Relaxed crystal structures

Ca2NiAl4Sn2 (I4/mmm), relaxed in r2SCAN:
{"group": "I4/mmm", "cell": {"a": 4.305, "c": 20.489}, "sites": [["Ca", "4e", 0, 0, 0.1823], ["Ni", "2a", 0, 0, 0], ["Al", "8g", 0, 0.5, 0.063], ["Sn", "4e", 0, 0, 0.3444]]}
